Relaxed structures from a DFT study of these cases:
- the reaction In* + 3 F* + 2 Sn(acac)2(g) → In vacancy + InF(acac)2(g) + 2 SnF(acac)(g) at a top In atom (originally bonded to 3 O and 3 F) on fluorinated bixbyite In2O3(111), with 3.4 F per nm²
- the reaction In(acac)* + F* + Hacac(g) → In(acac)2* + HF(g) at a top In atom (originally bonded to 3 O and 3 F) on fluorinated bixbyite In2O3(111), with 3.4 F per nm²
- the reaction In(acac)* + F* + Sn(acac)2(g) → In(acac)2* + SnF(acac)(g) at a top In atom (originally bonded to 3 O and 3 F) on fluorinated bixbyite In2O3(111), with 3.4 F per nm²
- a top In atom (originally bonded to 3 O and 3 F) carrying 1 acac (the surface has 1 F fewer) on fluorinated bixbyite In2O3(111), with 3.4 F per nm²
- a top In atom (originally bonded to 3 O and 3 F) carrying 2 acac (the surface has 2 F fewer) on fluorinated bixbyite In2O3(111), with 3.4 F per nm²
- the reaction In(acac)2* + F* → In vacancy + InF(acac)2(g) at a top In atom (originally bonded to 3 O and 3 F) on fluorinated bixbyite In2O3(111), with 3.4 F per nm²
- the reaction In* + 3 F* → In vacancy + InF3(g) at a top In atom (originally bonded to 3 O and 3 F) on fluorinated bixbyite In2O3(111), with 3.4 F per nm²
- the reaction In* + 3 F* + 2 Hacac(g) → In vacancy + InF(acac)2(g) + 2 HF(g) at a top In atom (originally bonded to 3 O and 3 F) on fluorinated bixbyite In2O3(111), with 3.4 F per nm²

They can include metastable forms and reference structures, such as a clean host or a free molecule. Learned potentials proposed many of the starting structures, and made any amorphous part.

A slab (C10F10H14In48O70), relaxed in r2SCAN+rVV10 with the first 43 atoms held:
152
Lattice="14.3236 0 0 -7.1618 12.4046 0 0 0 27.5" pbc="T T F"
F 4.151 0.143 6.001
F 12.12 3.526 6
F 5.206 8.733 6
F -0.077 6.39 6.285
F 1.662 9.144 6.285
F -1.592 9.274 6.285
O 3.451 6.006 6.653
O -3.689 6.41 6.653
O 0.23 12.391 6.653
O 8.844 3.03 6.839
O 5.36 3.228 6.839
O 7.274 6.145 6.839
O 10.521 0.148 6.889
O 2.026 3.216 6.889
O 8.93 9.039 6.889
In -1.907 5.341 7.19
In 3.485 8.084 7.189
In -1.586 11.382 7.19
In 3.672 1.929 7.34
In 7.034 1.99 7.258
In 10.812 2.217 7.339
In 9.079 5.097 7.258
In 5.366 5.315 7.258
In 6.993 8.256 7.339
In -0.003 8.269 7.433
In 1.715 5.209 7.535
In -3.512 8.311 7.535
In 1.789 11.287 7.535
In 0.351 2.24 7.654
In -5.401 10.977 7.653
In 5.042 11.591 7.654
O 1.878 0.639 7.798
O 12.827 1.309 7.797
O 6.772 10.455 7.797
O -0.246 4.362 8.107
O 3.502 10.012 8.106
O -3.265 10.432 8.107
O 5.278 0.785 8.201
O 11.001 4.179 8.202
O 5.2 7.438 8.201
O -1.668 7.31 8.318
O 1.661 7.307 8.317
O -0.001 10.191 8.318
O 7.307 2.255 9.317
O 5.436 4.932 9.314
O 8.707 5.214 9.31
O 10.566 1.839 9.545
O 7.454 8.23 9.54
O 3.458 2.329 9.573
O 1.937 4.869 9.716
O -3.914 8.288 9.705
O 1.968 11.643 9.705
O 0.301 2.026 9.848
O -5.558 11.125 9.843
O 5.249 11.651 9.847
In 2.038 0.838 10.187
In 5.406 1.303 10.2
In 12.56 1.342 10.179
In 10.475 4.042 10.189
In 5.612 7.076 10.182
In 6.874 10.201 10.168
In 7.151 4.135 10.33
In 0.006 4.158 10.347
In 3.549 10.314 10.338
In 8.752 1.208 10.44
In -3.581 10.307 10.368
In 3.818 4.215 10.487
In 1.792 6.909 10.458
In 8.906 6.977 10.453
In -2.081 7.392 10.466
In 0.269 10.511 10.466
O -0.308 6.264 10.827
O 1.884 8.991 10.809
O -1.596 9.548 10.82
O -1.936 3.406 10.9
O 5.186 9.038 10.929
O -3.256 12.364 10.929
O 6.874 0.107 11.119
O 10.807 5.904 11.113
O 3.824 6.425 11.062
O 5.574 3.076 11.367
O 8.865 3.339 11.365
O 7.003 6.007 11.358
O 7.14 10.501 12.324
O 1.633 0.863 12.373
O 9.152 0.891 12.441
O 12.731 1.001 12.365
O 3.291 4.162 12.537
O 9.012 7.479 12.454
O 3.61 10.652 12.52
O 0.245 3.874 12.551
O -3.915 10.217 12.584
O 1.622 6.799 12.71
O -2.034 7.63 12.699
O 0.456 10.342 12.685
In -1.745 3.163 13.025
In -0.357 6.233 13.043
In 1.969 8.987 13.043
In 5.313 9.399 13.086
In -1.603 9.62 13.05
In -3.492 12.329 13.081
In 3.656 6.142 13.189
In 7.374 0.036 13.306
In 1.928 2.801 13.347
In 10.627 6.353 13.309
In 7.146 12.34 13.335
In 10.842 0.203 13.398
In 8.979 2.967 13.437
In 5.301 3.199 13.444
In 7.314 6.249 13.421
In 8.69 9.268 13.465
O -1.981 5.133 13.782
O 3.734 8.158 13.807
O -1.663 11.559 13.82
O 3.796 1.863 13.891
O 7.09 2.136 13.888
O 8.982 5.045 13.892
O 5.492 5.245 13.899
O 6.821 8.201 13.911
O 10.917 2.311 14
F 0.038 8.207 14.246
F 5.295 11.64 14.426
O 0.322 1.773 14.703
F -4.274 8.075 14.718
F 1.956 12.028 14.668
O -4.692 11.945 14.811
O 7.558 10.613 14.925
O 1.95 4.243 15.007
C -0.155 2.22 15.835
H 12.141 1.643 15.916
C 1.178 4.368 16.002
H 0.86 6.463 16.126
C -4.56 11.896 16.07
C 7.713 10.614 16.212
H -2.459 12.013 16.241
H 13.263 0.363 16.377
H 3.879 1.136 16.4
C 0.231 3.412 16.433
C 13.07 1.431 16.463
H 6.651 8.827 16.557
C 3.823 0.082 16.687
C 1.284 5.665 16.747
H 5.705 10.279 16.787
C -5.561 11.269 16.838
H 2.336 5.911 16.899
C 6.689 9.838 16.972
H -0.31 3.666 17.334
H 12.925 1.706 17.505
H 0.758 5.653 17.699
H -3.323 12.379 17.769
H -5.466 11.225 17.914
H 6.889 9.808 18.041

A slab (C10F10H14In48O70), relaxed in r2SCAN+rVV10 with the first 43 atoms held:
152
Lattice="14.3236 0 0 -7.1618 12.4046 0 0 0 27.5" pbc="T T F"
F 4.151 0.143 6.001
F 12.12 3.526 6
F 5.206 8.733 6
F -0.077 6.39 6.285
F 1.662 9.144 6.285
F -1.592 9.274 6.285
O 3.451 6.006 6.653
O -3.689 6.41 6.653
O 0.23 12.391 6.653
O 8.844 3.03 6.839
O 5.36 3.228 6.839
O 7.274 6.145 6.839
O 10.521 0.148 6.889
O 2.026 3.216 6.889
O 8.93 9.039 6.889
In -1.907 5.341 7.19
In 3.485 8.084 7.189
In -1.586 11.382 7.19
In 3.672 1.929 7.34
In 7.034 1.99 7.258
In 10.812 2.217 7.339
In 9.079 5.097 7.258
In 5.366 5.315 7.258
In 6.993 8.256 7.339
In -0.003 8.269 7.433
In 1.715 5.209 7.535
In -3.512 8.311 7.535
In 1.789 11.287 7.535
In 0.351 2.24 7.654
In -5.401 10.977 7.653
In 5.042 11.591 7.654
O 1.878 0.639 7.798
O 12.827 1.309 7.797
O 6.772 10.455 7.797
O -0.246 4.362 8.107
O 3.502 10.012 8.106
O -3.265 10.432 8.107
O 5.278 0.785 8.201
O 11.001 4.179 8.202
O 5.2 7.438 8.201
O -1.668 7.31 8.318
O 1.661 7.307 8.317
O -0.001 10.191 8.318
O 7.306 2.256 9.317
O 5.435 4.933 9.315
O 8.706 5.214 9.31
O 10.566 1.839 9.545
O 7.454 8.23 9.539
O 3.458 2.329 9.574
O 1.937 4.869 9.716
O -3.914 8.289 9.705
O 1.968 11.644 9.704
O 0.302 2.026 9.849
O -5.557 11.125 9.843
O 5.249 11.651 9.847
In 2.038 0.838 10.189
In 5.405 1.304 10.2
In 12.56 1.341 10.18
In 10.475 4.042 10.189
In 5.611 7.077 10.182
In 6.875 10.201 10.168
In 7.151 4.136 10.33
In 0.006 4.158 10.347
In 3.549 10.314 10.337
In 8.752 1.208 10.439
In -3.58 10.307 10.371
In 3.818 4.216 10.488
In 1.79 6.909 10.459
In 8.906 6.977 10.453
In -2.081 7.392 10.466
In 0.268 10.512 10.466
O -0.308 6.263 10.827
O 1.883 8.99 10.808
O -1.595 9.548 10.822
O -1.936 3.404 10.901
O 5.186 9.038 10.929
O -3.255 12.364 10.93
O 6.875 0.109 11.117
O 10.806 5.904 11.111
O 3.823 6.426 11.063
O 5.574 3.078 11.367
O 8.865 3.339 11.365
O 7.002 6.008 11.359
O 7.142 10.499 12.322
O 1.635 0.863 12.374
O 9.153 0.892 12.441
O 12.731 0.999 12.366
O 3.289 4.165 12.538
O 9.011 7.479 12.454
O 3.608 10.651 12.517
O 0.246 3.874 12.552
O -3.915 10.219 12.589
O 1.619 6.803 12.713
O -2.035 7.628 12.698
O 0.461 10.347 12.681
In -1.743 3.16 13.027
In -0.358 6.23 13.041
In 1.971 8.991 13.041
In 5.314 9.401 13.086
In -1.596 9.617 13.055
In -3.488 12.329 13.082
In 3.655 6.144 13.189
In 7.376 0.038 13.306
In 1.93 2.801 13.349
In 10.627 6.352 13.31
In 7.147 12.338 13.334
In 10.841 0.202 13.399
In 8.98 2.967 13.436
In 5.304 3.202 13.444
In 7.314 6.252 13.422
In 8.69 9.267 13.464
O -1.981 5.131 13.781
O 3.735 8.16 13.806
O -1.659 11.558 13.821
O 3.801 1.865 13.885
O 7.091 2.137 13.889
O 8.982 5.045 13.892
O 5.492 5.248 13.898
O 6.822 8.205 13.916
O 10.917 2.31 14
F 0.029 8.222 14.241
F 5.292 11.624 14.419
O 0.316 1.772 14.701
F -4.276 8.069 14.717
F 1.959 12.028 14.668
O -4.678 11.964 14.825
O 7.574 10.63 14.919
O 1.953 4.235 15.013
C -0.159 2.216 15.836
H 12.13 1.667 15.921
C 1.182 4.357 16.01
H 0.892 6.456 16.137
C -4.565 11.93 16.084
C 7.714 10.637 16.209
H -2.466 12.056 16.289
H 13.234 0.363 16.353
H 3.864 1.178 16.41
C 0.234 3.403 16.44
C 13.059 1.432 16.458
H 6.693 8.83 16.564
C 3.807 0.129 16.713
H 5.703 10.258 16.747
C 1.296 5.65 16.762
C -5.576 11.307 16.844
H 2.349 5.881 16.928
C 6.695 9.849 16.96
H -0.305 3.655 17.342
H 12.924 1.692 17.505
H 0.757 5.644 17.706
H 3.806 0.038 17.797
H -5.496 11.273 17.921
H 6.873 9.841 18.032

A slab (C10F10H14In48O70), relaxed in r2SCAN+rVV10 with the first 43 atoms held:
152
Lattice="14.3236 0 0 -7.1618 12.4046 0 0 0 27.5" pbc="T T F"
F 4.151 0.143 6.001
F 12.12 3.526 6
F 5.206 8.733 6
F -0.077 6.39 6.285
F 1.662 9.144 6.285
F -1.592 9.274 6.285
O 3.451 6.006 6.653
O -3.689 6.41 6.653
O 0.23 12.391 6.653
O 8.844 3.03 6.839
O 5.36 3.228 6.839
O 7.274 6.145 6.839
O 10.521 0.148 6.889
O 2.026 3.216 6.889
O 8.93 9.039 6.889
In -1.907 5.341 7.19
In 3.485 8.084 7.189
In -1.586 11.382 7.19
In 3.672 1.929 7.34
In 7.034 1.99 7.258
In 10.812 2.217 7.339
In 9.079 5.097 7.258
In 5.366 5.315 7.258
In 6.993 8.256 7.339
In -0.003 8.269 7.433
In 1.715 5.209 7.535
In -3.512 8.311 7.535
In 1.789 11.287 7.535
In 0.351 2.24 7.654
In -5.401 10.977 7.653
In 5.042 11.591 7.654
O 1.878 0.639 7.798
O 12.827 1.309 7.797
O 6.772 10.455 7.797
O -0.246 4.362 8.107
O 3.502 10.012 8.106
O -3.265 10.432 8.107
O 5.278 0.785 8.201
O 11.001 4.179 8.202
O 5.2 7.438 8.201
O -1.668 7.31 8.318
O 1.661 7.307 8.317
O -0.001 10.191 8.318
O 7.33 2.241 9.315
O 5.451 4.934 9.31
O 8.712 5.2 9.317
O 3.465 2.342 9.54
O 7.444 8.232 9.545
O 10.573 1.832 9.573
O 1.936 4.872 9.705
O -3.911 8.288 9.705
O 1.972 11.649 9.716
O 0.301 2.031 9.843
O -5.558 11.126 9.847
O 5.252 11.655 9.849
In 2.047 0.855 10.168
In 5.385 1.322 10.182
In 12.575 1.348 10.188
In 10.487 4.03 10.2
In 5.582 7.051 10.189
In 6.878 10.208 10.179
In 7.163 4.126 10.33
In -3.55 10.322 10.336
In 3.554 10.333 10.347
In 0.022 4.153 10.371
In 8.897 6.976 10.44
In 8.76 1.199 10.488
In 3.824 4.225 10.452
In 1.796 6.908 10.465
In -2.081 7.382 10.466
In 0.279 10.502 10.46
O -0.314 6.251 10.822
O 1.888 9.008 10.827
O -1.571 9.542 10.806
O -1.922 3.405 10.93
O 5.177 9.027 10.901
O -3.263 12.378 10.929
O 6.843 0.098 11.063
O 10.788 5.9 11.118
O 3.804 6.407 11.11
O 5.616 3.061 11.359
O 8.867 3.289 11.367
O 6.995 6.008 11.365
O 1.656 0.936 12.322
O 12.755 0.987 12.375
O 8.97 7.482 12.441
O 7.088 10.527 12.365
O 9.067 0.766 12.539
O 3.337 4.065 12.454
O -3.871 10.205 12.517
O 0.265 3.907 12.588
O 3.681 10.682 12.552
O 1.571 6.827 12.695
O -2.034 7.632 12.682
O 0.454 10.404 12.715
In 1.939 8.978 13.042
In 5.291 9.315 13.026
In -1.62 9.619 13.038
In -1.775 3.221 13.082
In -0.371 6.216 13.056
In -3.642 12.308 13.086
In 7.17 0.094 13.189
In 0.061 0.02 13.333
In 10.93 0.272 13.348
In 3.505 6.028 13.309
In 10.599 6.37 13.306
In 8.895 2.993 13.444
In 5.248 3.209 13.421
In 7.26 6.295 13.437
In 8.723 9.289 13.398
In 1.948 2.894 13.466
O -2.021 5.191 13.821
O 3.704 8.124 13.781
O -1.778 11.561 13.806
O 3.803 1.807 13.915
O 7.029 2.133 13.898
O 10.805 2.36 13.887
O 8.923 5.074 13.889
O 5.46 5.257 13.891
O 6.86 8.301 13.999
F 0.028 8.311 14.241
F -5.557 11.178 14.418
F 2.306 4.672 14.716
F -4.239 8.09 14.668
O 5.466 11.797 14.702
O -0.862 2.38 14.825
O 1.331 1.249 14.921
O 2.515 11.978 15.014
C 5.321 11.167 15.838
H 6.835 9.7 15.914
C 2.796 11.254 16.014
C -0.881 2.51 16.083
H 1.12 9.958 16.144
C 1.255 1.373 16.211
H -2.036 4.267 16.265
H 11.38 2.787 16.426
C 4.098 10.912 16.443
H 7.383 11.311 16.376
C 6.555 10.61 16.462
H 3.333 1.355 16.563
C 12.321 3.267 16.709
C 0.165 1.949 16.844
C 1.621 10.708 16.768
H -4.602 12.204 16.754
H 0.897 11.507 16.94
C 2.44 0.866 16.963
H 4.15 10.323 17.348
H 6.393 10.345 17.504
H 1.898 10.243 17.711
H -1.912 3.333 17.791
H 0.159 2.043 17.92
H 2.361 1.029 18.036

A slab (C10F10H14In48O70), relaxed in r2SCAN+rVV10 with the first 43 atoms held:
152
Lattice="14.3236 0 0 -7.1618 12.4046 0 0 0 27.5" pbc="T T F"
F 4.151 0.143 6.001
F 12.12 3.526 6
F 5.206 8.733 6
F -0.077 6.39 6.285
F 1.662 9.144 6.285
F -1.592 9.274 6.285
O 3.451 6.006 6.653
O -3.689 6.41 6.653
O 0.23 12.391 6.653
O 8.844 3.03 6.839
O 5.36 3.228 6.839
O 7.274 6.145 6.839
O 10.521 0.148 6.889
O 2.026 3.216 6.889
O 8.93 9.039 6.889
In -1.907 5.341 7.19
In 3.485 8.084 7.189
In -1.586 11.382 7.19
In 3.672 1.929 7.34
In 7.034 1.99 7.258
In 10.812 2.217 7.339
In 9.079 5.097 7.258
In 5.366 5.315 7.258
In 6.993 8.256 7.339
In -0.003 8.269 7.433
In 1.715 5.209 7.535
In -3.512 8.311 7.535
In 1.789 11.287 7.535
In 0.351 2.24 7.654
In -5.401 10.977 7.653
In 5.042 11.591 7.654
O 1.878 0.639 7.798
O 12.827 1.309 7.797
O 6.772 10.455 7.797
O -0.246 4.362 8.107
O 3.502 10.012 8.106
O -3.265 10.432 8.107
O 5.278 0.785 8.201
O 11.001 4.179 8.202
O 5.2 7.438 8.201
O -1.668 7.31 8.318
O 1.661 7.307 8.317
O -0.001 10.191 8.318
O 7.325 2.226 9.316
O 5.464 4.924 9.305
O 8.719 5.2 9.314
O 10.579 1.828 9.548
O 3.477 2.328 9.543
O 7.457 8.226 9.552
O 1.946 4.87 9.701
O -3.92 8.295 9.714
O 1.973 11.631 9.715
O 0.285 2.048 9.824
O -5.57 11.134 9.848
O 5.259 11.653 9.863
In 2.038 0.87 10.154
In 5.405 1.271 10.208
In 12.573 1.339 10.193
In 10.493 4.03 10.197
In 5.622 7.056 10.177
In 6.88 10.199 10.185
In 7.167 4.105 10.325
In -0.005 4.178 10.334
In 3.837 4.211 10.446
In -3.6 10.326 10.361
In 3.552 10.327 10.36
In 8.769 1.194 10.454
In 1.814 6.908 10.451
In 8.913 6.962 10.454
In -2.079 7.402 10.469
In 0.27 10.489 10.477
O -0.313 6.285 10.801
O 1.896 9.004 10.839
O -1.626 9.565 10.81
O -1.936 3.375 10.941
O 5.183 9.032 10.905
O -3.284 12.367 10.961
O 6.887 0.08 11.119
O 10.826 5.9 11.112
O 3.846 6.417 11.07
O 7.017 5.981 11.346
O 5.599 3.041 11.356
O 8.882 3.317 11.368
O 1.579 1.021 12.251
O 12.768 0.97 12.433
O 7.139 10.477 12.385
O 9.172 0.855 12.457
O 0.251 3.967 12.509
O 3.338 4.115 12.464
O 9.024 7.429 12.464
O 1.632 6.765 12.644
O -3.964 10.225 12.621
O 3.694 10.667 12.582
O -2.006 7.642 12.725
O 0.399 10.291 12.724
In -0.343 6.213 13.034
In 5.295 9.295 13.04
In -1.706 9.663 13.022
In -1.693 3.144 13.073
In 1.911 8.919 13.081
In -3.633 12.349 13.133
In 3.623 6.076 13.217
In 7.339 0.016 13.299
In 1.922 2.88 13.328
In 10.647 6.315 13.314
In -7.089 12.355 13.316
In 10.873 0.204 13.444
In 8.985 2.929 13.437
In 5.279 3.144 13.431
In 7.305 6.168 13.409
In 8.688 9.191 13.482
O -1.973 5.117 13.796
O 3.7 8.118 13.816
O -1.75 11.598 13.776
O 3.732 1.862 13.933
O 7.085 2.107 13.875
O 8.989 5.003 13.898
O 5.483 5.189 13.902
O 6.788 8.119 13.875
O 10.928 2.299 14.027
F 0.185 8.063 14.327
F -5.317 12.217 14.493
O 0.269 2.291 14.727
F -4.235 7.991 14.723
F 1.882 11.982 14.654
O 2.202 4.596 14.799
O 5.38 11.795 14.771
O 7.69 10.314 15.077
C 0 2.83 15.88
C 1.578 4.816 15.886
H 12.327 2.148 16.012
H 1.418 6.913 16.032
C 5.22 11.429 16.025
C 7.247 9.995 16.209
H 3.117 11.297 16.312
H 10.902 0.513 16.446
C 0.59 3.969 16.423
C -1.098 2.166 16.639
C 1.902 6.098 16.585
H 2.978 6.276 16.55
H 7.486 7.959 16.617
C 6.091 10.623 16.73
C 3.962 11.878 16.691
H 13.513 1.131 16.841
H 8.98 8.873 16.764
C 7.912 8.902 16.977
H 0.183 4.281 17.374
H -1.322 2.67 17.576
H 1.547 6.119 17.612
H 5.807 10.376 17.744
H 4.018 11.759 17.771
H 7.725 8.978 18.047

A slab (C10F10H14In48O70), relaxed in r2SCAN+rVV10 with the first 43 atoms held:
152
Lattice="14.3236 0 0 -7.1618 12.4046 0 0 0 27.5" pbc="T T F"
F 4.151 0.143 6.001
F 12.12 3.526 6
F 5.206 8.733 6
F -0.077 6.39 6.285
F 1.662 9.144 6.285
F -1.592 9.274 6.285
O 3.451 6.006 6.653
O -3.689 6.41 6.653
O 0.23 12.391 6.653
O 8.844 3.03 6.839
O 5.36 3.228 6.839
O 7.274 6.145 6.839
O 10.521 0.148 6.889
O 2.026 3.216 6.889
O 8.93 9.039 6.889
In -1.907 5.341 7.19
In 3.485 8.084 7.189
In -1.586 11.382 7.19
In 3.672 1.929 7.34
In 7.034 1.99 7.258
In 10.812 2.217 7.339
In 9.079 5.097 7.258
In 5.366 5.315 7.258
In 6.993 8.256 7.339
In -0.003 8.269 7.433
In 1.715 5.209 7.535
In -3.512 8.311 7.535
In 1.789 11.287 7.535
In 0.351 2.24 7.654
In -5.401 10.977 7.653
In 5.042 11.591 7.654
O 1.878 0.639 7.798
O 12.827 1.309 7.797
O 6.772 10.455 7.797
O -0.246 4.362 8.107
O 3.502 10.012 8.106
O -3.265 10.432 8.107
O 5.278 0.785 8.201
O 11.001 4.179 8.202
O 5.2 7.438 8.201
O -1.668 7.31 8.318
O 1.661 7.307 8.317
O -0.001 10.191 8.318
O 7.332 2.26 9.313
O 5.494 4.939 9.318
O 8.723 5.228 9.326
O 10.559 1.828 9.546
O 3.48 2.352 9.532
O 7.462 8.233 9.575
O 1.949 4.862 9.693
O -3.914 8.293 9.727
O 1.952 11.636 9.714
O 0.3 2.034 9.841
O -5.573 11.134 9.85
O 5.239 11.657 9.838
In 2.051 0.868 10.143
In 12.56 1.352 10.15
In 5.413 1.323 10.18
In 10.49 4.015 10.188
In 5.621 7.053 10.188
In 6.858 10.215 10.152
In -0.002 4.178 10.335
In 3.522 10.326 10.335
In 7.189 4.136 10.354
In 3.848 4.231 10.439
In 1.816 6.897 10.446
In -3.568 10.323 10.368
In 8.753 1.194 10.46
In 8.919 6.992 10.519
In -2.058 7.42 10.485
In 0.239 10.484 10.5
O -0.315 6.263 10.793
O 1.854 9.002 10.828
O -1.924 3.384 10.935
O 5.162 9.036 10.867
O -1.618 9.557 10.88
O -3.266 12.394 10.886
O 6.873 0.096 11.062
O 10.8 5.888 11.08
O 3.85 6.4 11.09
O 5.634 3.049 11.378
O 8.889 3.301 11.378
O 7.068 6.041 11.39
O 1.664 0.952 12.326
O 12.689 0.952 12.323
O 3.378 4.047 12.441
O 7.044 10.552 12.361
O 9.088 0.826 12.504
O 0.272 3.945 12.52
O 3.63 10.669 12.524
O 1.623 6.745 12.602
O 9.111 7.49 12.607
O -3.989 10.286 12.557
O -2.023 7.573 12.695
O 0.402 10.342 12.793
In 1.889 8.901 13.047
In 5.21 9.295 12.99
In -3.613 12.382 13.02
In -1.658 3.11 13.095
In -0.331 6.207 13.057
In 0.003 0.046 13.237
In 7.233 0.079 13.213
In 10.694 6.186 13.208
In -1.696 9.615 13.231
In 3.542 6.016 13.289
In 10.884 0.238 13.354
In 1.906 2.955 13.41
In 5.235 3.168 13.45
In 8.604 9.37 13.382
In 8.954 2.952 13.454
In 7.3 6.266 13.471
O -1.781 11.715 13.689
O -1.943 5.075 13.807
O 3.671 8.098 13.786
O 7.05 2.145 13.902
O 10.905 2.324 13.929
O 8.98 5.034 13.894
O 5.489 5.226 13.889
O 6.78 8.266 13.866
O 3.657 1.851 14.023
F 0.216 8.067 14.262
F 0.018 1.932 14.362
O -5.779 11.355 14.63
F 2.263 4.705 14.666
O 5.197 11.735 14.754
O 2.18 12.036 14.868
F -2.267 9.22 15.123
O 9.318 8.584 15.26
H 2.504 1.164 15.815
H 6.568 9.701 15.828
H 0.725 9.824 15.848
C 4.889 11.014 15.797
C 2.348 11.206 15.816
C -5.26 11.535 15.839
H 0.821 0.919 16.286
C -4.515 9.158 16.265
C 3.606 10.754 16.272
C 1.829 0.514 16.389
C 1.106 10.66 16.45
C 6.042 10.382 16.507
H 0.325 11.422 16.457
C -4.649 10.546 16.564
H 6.749 11.155 16.812
H -3.747 7.284 16.924
H 3.567 10.077 17.113
C -3.836 8.304 17.288
H 2.133 0.543 17.433
H 5.723 9.822 17.382
H -2.844 8.707 17.486
H 1.282 10.287 17.456
H -4.213 10.859 17.503
H -4.408 8.316 18.22

A slab (C10F10H14In48O70), relaxed in r2SCAN+rVV10 with the first 43 atoms held:
152
Lattice="14.3236 0 0 -7.1618 12.4046 0 0 0 27.5" pbc="T T F"
F 4.151 0.143 6.001
F 12.12 3.526 6
F 5.206 8.733 6
F -0.077 6.39 6.285
F 1.662 9.144 6.285
F -1.592 9.274 6.285
O 3.451 6.006 6.653
O -3.689 6.41 6.653
O 0.23 12.391 6.653
O 8.844 3.03 6.839
O 5.36 3.228 6.839
O 7.274 6.145 6.839
O 10.521 0.148 6.889
O 2.026 3.216 6.889
O 8.93 9.039 6.889
In -1.907 5.341 7.19
In 3.485 8.084 7.189
In -1.586 11.382 7.19
In 3.672 1.929 7.34
In 7.034 1.99 7.258
In 10.812 2.217 7.339
In 9.079 5.097 7.258
In 5.366 5.315 7.258
In 6.993 8.256 7.339
In -0.003 8.269 7.433
In 1.715 5.209 7.535
In -3.512 8.311 7.535
In 1.789 11.287 7.535
In 0.351 2.24 7.654
In -5.401 10.977 7.653
In 5.042 11.591 7.654
O 1.878 0.639 7.798
O 12.827 1.309 7.797
O 6.772 10.455 7.797
O -0.246 4.362 8.107
O 3.502 10.012 8.106
O -3.265 10.432 8.107
O 5.278 0.785 8.201
O 11.001 4.179 8.202
O 5.2 7.438 8.201
O -1.668 7.31 8.318
O 1.661 7.307 8.317
O -0.001 10.191 8.318
O 7.331 2.261 9.312
O 5.494 4.94 9.318
O 8.723 5.229 9.326
O 10.56 1.828 9.546
O 3.481 2.352 9.532
O 7.462 8.234 9.576
O 1.95 4.862 9.693
O -3.914 8.293 9.728
O 1.952 11.636 9.714
O 0.3 2.033 9.841
O 5.239 11.658 9.839
O -5.573 11.135 9.85
In 2.051 0.868 10.143
In 12.56 1.353 10.149
In 5.413 1.323 10.18
In 10.489 4.015 10.188
In 5.622 7.053 10.188
In 6.858 10.215 10.153
In -0.002 4.177 10.335
In 3.521 10.326 10.335
In 7.189 4.136 10.353
In 3.849 4.231 10.439
In 1.817 6.897 10.445
In -3.569 10.323 10.369
In 8.752 1.194 10.459
In 8.92 6.992 10.521
In -2.058 7.419 10.484
In 0.239 10.484 10.499
O -0.314 6.262 10.792
O 1.854 9.002 10.827
O -1.925 3.384 10.935
O 5.161 9.036 10.865
O -1.618 9.558 10.881
O -3.265 12.394 10.885
O 6.873 0.096 11.064
O 10.799 5.888 11.081
O 3.85 6.4 11.091
O 5.634 3.05 11.378
O 8.889 3.302 11.378
O 7.069 6.042 11.391
O 1.666 0.951 12.326
O 12.69 0.953 12.323
O 3.378 4.046 12.441
O 7.044 10.552 12.363
O 9.089 0.828 12.502
O 0.272 3.943 12.52
O 3.63 10.669 12.524
O 1.624 6.745 12.602
O 9.114 7.49 12.61
O -3.992 10.289 12.558
O -2.022 7.572 12.693
O 0.403 10.341 12.792
In 1.889 8.9 13.046
In 5.209 9.294 12.988
In -3.611 12.382 13.019
In -1.659 3.111 13.093
In -0.33 6.206 13.056
In 0.005 0.046 13.236
In 7.237 0.078 13.217
In 10.696 6.185 13.209
In -1.693 9.614 13.226
In 3.542 6.016 13.29
In 10.883 0.239 13.352
In 1.906 2.954 13.41
In 8.606 9.369 13.386
In 8.954 2.952 13.453
In 5.236 3.167 13.45
In 7.3 6.265 13.472
O -1.779 11.715 13.689
O -1.942 5.074 13.808
O 3.67 8.098 13.788
O 7.051 2.144 13.903
O 10.905 2.324 13.93
O 8.98 5.034 13.896
O 5.489 5.225 13.89
O 6.778 8.265 13.863
O 3.657 1.851 14.025
F 0.215 8.067 14.262
F 0.023 1.927 14.365
O -5.784 11.352 14.641
F 2.263 4.707 14.666
O 5.188 11.742 14.758
O 2.169 12.04 14.859
F -2.277 9.216 15.111
O 9.278 8.583 15.277
H 2.512 1.149 15.815
H 6.556 9.706 15.825
H 0.7 9.838 15.827
C 4.874 11.015 15.795
C 2.333 11.209 15.807
C -5.283 11.531 15.854
H 0.825 0.934 16.284
C -4.597 9.144 16.31
C 3.589 10.753 16.264
C 1.827 0.515 16.394
C 1.089 10.665 16.438
C 6.024 10.38 16.506
H 0.314 11.432 16.456
C -4.71 10.533 16.603
H 6.727 11.152 16.822
H -2.876 8.233 17.034
H 3.548 10.071 17.101
H 9.988 7.255 17.254
C -3.932 8.264 17.318
H 2.129 0.546 17.438
H 5.702 9.811 17.375
H 1.265 10.277 17.439
H -4.296 10.844 17.551
H -4.017 8.651 18.331

A molecule (C10FH14InO4), relaxed in r2SCAN+rVV10:
30
C10FH14InO4
In -0.437 0.654 0.269
F -1.461 2.2 0.898
O -0.1 0.889 -1.809
C 0.884 1.483 -2.365
C 0.725 1.706 -3.84
C 2.05 1.914 -1.726
C 2.351 1.752 -0.368
C 3.665 2.246 0.16
O 1.6 1.201 0.502
H 1.6 2.17 -4.291
H -0.15 2.336 -4.009
H 0.524 0.749 -4.325
H 2.794 2.402 -2.338
H 4.178 1.424 0.662
H 3.474 3.008 0.918
H 4.302 2.658 -0.618
O -1.887 -0.775 -0.326
C -2.381 -1.71 0.387
C -3.557 -2.41 -0.226
C -1.916 -2.116 1.643
C -0.82 -1.579 2.326
C -0.429 -2.149 3.657
O -0.08 -0.622 1.92
H -3.926 -3.227 0.389
H -3.274 -2.787 -1.21
H -4.356 -1.682 -0.384
H -2.442 -2.929 2.122
H -0.501 -1.362 4.411
H 0.618 -2.455 3.62
H -1.049 -2.992 3.951
